Relaxed surfaces of Pd2Au2Ag (Cmmm)

Miller indices refer to the conventional cell with roughly a = 20.4 Å, b = 4.0 Å, c = 4.0 Å. A slab's termination, or an adsorbate's site, needn't be the most stable one. Unless it was free, the lattice is the bulk crystal's, which may come from another functional.

A (511) slab (10 Ag, 20 Au and 20 Pd atoms), relaxed in r2SCAN:
50
Lattice="5.669 0 0 1.2751 12.4039 0 0 0 23.733" pbc="T T F"
Au 2.902 1.735 7.198
Au 4.294 4.193 7.205
Au 2.829 6.649 7.176
Pd 5.671 6.642 7.243
Ag 1.392 9.173 7.163
Ag 4.238 9.173 7.157
Au 5.613 11.685 7.214
Pd 5.728 1.759 7.279
Pd 1.467 4.197 7.259
Pd 2.784 11.706 7.291
Ag 1.45 7.551 9.515
Ag 4.279 7.554 9.517
Au 2.836 10.044 9.533
Pd 5.674 10.047 9.511
Au 0.109 0.115 9.572
Pd 2.949 0.13 9.561
Au 1.512 2.587 9.567
Pd 4.338 2.583 9.57
Pd 2.902 5.047 9.552
Au 5.732 5.044 9.555
Au 5.727 8.427 11.846
Au 4.286 10.889 11.845
Pd 1.561 0.964 11.88
Au 4.388 0.97 11.888
Au 2.947 3.432 11.887
Pd 5.785 3.431 11.882
Ag 1.503 5.929 11.866
Ag 4.337 5.929 11.866
Pd 2.889 8.427 11.85
Pd 1.444 10.895 11.853
Pd 3 1.811 14.222
Au 5.838 1.815 14.2
Ag 1.555 4.307 14.218
Ag 4.395 4.305 14.216
Au 2.942 6.814 14.178
Pd 5.772 6.812 14.181
Au 1.493 9.271 14.166
Pd 4.336 9.276 14.163
Au 2.896 11.743 14.161
Pd 5.725 11.728 14.172
Pd 0.221 0.152 16.442
Au 3.061 0.174 16.519
Pd 3.003 5.217 16.49
Pd 1.538 7.661 16.474
Au 4.38 7.665 16.528
Pd 2.946 10.1 16.454
Au 5.773 10.123 16.535
Ag 1.613 2.686 16.57
Ag 4.436 2.685 16.576
Au 5.845 5.209 16.557

A (100) slab (4 Ag, 8 Au and 8 Pd atoms), relaxed in r2SCAN with the first 8 atoms held:
20
Lattice="3.9682 0 0 0 4.0486 0 0 0 32.7054" pbc="T T F"
Pd 0 0 13.263
Au 1.984 2.024 13.266
Ag 1.984 0 15.324
Ag 0 2.024 15.324
Pd 0 0 17.385
Au 1.984 2.024 17.381
Au 1.984 0 19.4
Pd 0 2.024 19.407
Au 0 2.024 7.197
Pd 1.984 0 7.261
Au 0 0 9.221
Pd 1.984 2.024 9.23
Au 1.984 0 11.249
Pd 0 2.024 11.242
Au 0 0 21.43
Pd 1.984 2.024 21.419
Au 0 2.024 23.448
Pd 1.984 0 23.464
Ag 0 0 25.467
Ag 1.984 2.024 25.475

A (311) slab (16 Ag, 32 Au and 32 Pd atoms), relaxed in r2SCAN:
80
Lattice="5.669 0 0 2.6639 22.0665 0 0 0 24.8606" pbc="T T F"
Ag 2.67 21.951 7.343
Ag 5.546 21.964 7.32
Pd 2.779 8.361 7.743
Au 5.595 8.376 7.713
Au 4.11 19.566 7.806
Pd 6.95 19.58 7.888
Au 1.402 6.018 8.184
Pd 4.237 6.03 8.252
Au 5.568 17.229 8.322
Pd 2.73 17.247 8.39
Au 5.663 3.679 8.683
Pd 2.847 3.718 8.786
Au 4.156 14.865 8.763
Pd 6.998 14.893 8.847
Au 5.598 12.485 9.203
Au 1.446 1.361 9.266
Pd 4.28 1.35 9.293
Pd 2.767 12.506 9.271
Ag 4.212 10.021 9.542
Ag 1.374 10.018 9.552
Ag 2.734 20.967 9.94
Ag 5.555 20.975 9.93
Au 2.848 7.479 10.28
Pd 5.688 7.473 10.281
Pd 4.178 18.537 10.479
Au 7.004 18.537 10.497
Pd 1.455 5.037 10.833
Au 4.297 5.046 10.847
Pd 5.606 16.148 10.948
Au 2.78 16.15 10.971
Au 2.894 2.641 11.396
Pd 5.725 2.651 11.371
Pd 4.219 13.734 11.353
Au 7.052 13.718 11.38
Pd 5.67 11.287 11.745
Au 2.837 11.276 11.762
Pd 1.502 0.261 11.983
Au 4.334 0.257 11.984
Ag 1.446 8.863 12.284
Ag 4.278 8.865 12.282
Ag 2.779 19.867 12.579
Ag 5.612 19.869 12.577
Pd 2.892 6.405 12.878
Au 5.729 6.409 12.877
Pd 7.057 17.446 13.116
Au 4.221 17.456 13.099
Au 1.5 4.025 13.464
Pd 4.338 4.015 13.489
Pd 2.839 14.999 13.507
Au 5.675 15.014 13.481
Au 4.278 12.583 13.889
Pd 7.12 12.585 13.912
Pd 2.939 1.629 14.027
Au 5.766 1.62 14.013
Pd 2.88 10.195 14.382
Au 5.722 10.196 14.364
Au 4.21 21.253 14.58
Pd 7.039 21.259 14.58
Ag 1.503 7.757 14.93
Ag 4.324 7.765 14.921
Ag 2.846 18.712 15.318
Ag 5.684 18.714 15.309
Au 2.947 5.305 15.595
Pd 5.783 5.316 15.568
Pd 4.291 16.226 15.59
Au 7.129 16.247 15.658
Pd 5.729 13.84 16.014
Pd 1.547 2.948 16.074
Au 2.901 13.867 16.097
Au 4.4 2.986 16.177
Au 1.49 11.504 16.538
Pd 4.328 11.486 16.47
Pd 0.157 0.636 16.609
Au 2.992 0.648 16.677
Pd 5.777 9.152 16.973
Au 2.948 9.166 17.055
Pd 4.279 20.372 17.118
Au 7.132 20.357 17.148
Ag 1.512 6.769 17.541
Ag 4.388 6.782 17.518

A (001) slab (6 Ag, 12 Au and 12 Pd atoms), relaxed in r2SCAN with the first 10 atoms held:
30
Lattice="3.9682 0 0 -1.9841 10.1815 0 0 0 24.5215" pbc="T T F"
Ag 0 0 11.249
Pd 1.984 2.061 11.249
Au 0 4.076 11.249
Au 1.984 6.105 11.249
Pd 0 8.12 11.249
Ag 1.984 0 13.273
Au 0 2.058 13.273
Pd 1.984 4.083 13.273
Pd 0 6.098 13.273
Au 1.984 8.124 13.273
Ag 0 0 7.141
Au 0 4.092 7.222
Au 1.984 6.089 7.222
Pd 1.984 2.095 7.271
Pd 0 8.087 7.271
Ag 1.984 0 9.19
Au 0 2.041 9.221
Pd 1.984 4.08 9.236
Pd 0 6.102 9.236
Au 1.984 8.14 9.221
Ag 0 0 15.337
Pd 1.984 2.039 15.312
Au 0 4.071 15.274
Au 1.984 6.111 15.274
Pd 0 8.143 15.312
Pd 1.984 4.09 17.242
Pd 0 6.092 17.242
Au 0 2.099 17.314
Au 1.984 8.082 17.314
Ag 1.984 0 17.374
